Relaxed crystal structures

LiNi5O5F (P4/mmm), relaxed in r2SCAN+U:
{"group": "P4/mmm", "cell": {"a": 2.942, "c": 12.564}, "sites": [["Li", "1a", 0, 0, 0], ["Ni", "1d", 0.5, 0.5, 0.5], ["Ni", "2g", 0, 0, 0.3326], ["Ni", "2h", 0.5, 0.5, 0.1684], ["O", "1b", 0, 0, 0.5], ["O", "2g", 0, 0, 0.1655], ["O", "2h", 0.5, 0.5, 0.3333], ["F", "1c", 0.5, 0.5, 0]]}

LiNi4O4F (P4/nmm), relaxed in r2SCAN+U:
{"group": "P4/nmm", "origin": 2, "cell": {"a": 2.945, "c": 20.766}, "sites": [["Li", "2c", 0.25, 0.25, 0.0494], ["O", "2c", 0.25, 0.25, 0.1466], ["Ni", "2c", 0.25, 0.25, 0.2474], ["O", "2c", 0.25, 0.25, 0.3485], ["Ni", "2c", 0.25, 0.25, 0.4495], ["O", "2c", 0.25, 0.25, 0.5505], ["Ni", "2c", 0.25, 0.25, 0.6514], ["O", "2c", 0.25, 0.25, 0.7523], ["Ni", "2c", 0.25, 0.25, 0.8522], ["F", "2c", 0.25, 0.25, 0.9543]]}

LiNi3NbO6 (C2), relaxed in r2SCAN+U:
{"group": "C2", "cell": {"a": 5.163, "b": 8.916, "c": 5.042, "beta": 109.89}, "sites": [["Nb", "2a", 0, 0.51, 0], ["Li", "2a", 0, 0.1726, 0], ["Ni", "2b", 0, 0.0017, 0.5], ["Ni", "2b", 0, 0.3346, 0.5], ["Ni", "2b", 0, 0.6853, 0.5], ["O", "4c", 0.2731, 0.015, 0.2506], ["O", "4c", 0.231, 0.3468, 0.2517], ["O", "4c", 0.2511, 0.6607, 0.2524]]}

LiNi4O4F (I4/mmm), relaxed in r2SCAN+U:
{"group": "I4/mmm", "cell": {"a": 2.938, "c": 20.948}, "sites": [["Li", "2a", 0, 0, 0], ["F", "2b", 0, 0, 0.5], ["O", "4e", 0, 0, 0.0993], ["Ni", "4e", 0, 0, 0.1996], ["O", "4e", 0, 0, 0.2999], ["Ni", "4e", 0, 0, 0.3989]]}

LiNi4O5 (I4/m), relaxed in r2SCAN+U:
{"group": "I4/m", "cell": {"a": 6.467, "c": 4.212}, "sites": [["Li", "2a", 0, 0, 0], ["O", "2b", 0, 0, 0.5], ["Ni", "8h", 0.2022, 0.3974, 0], ["O", "8h", 0.3089, 0.1028, 0]]}
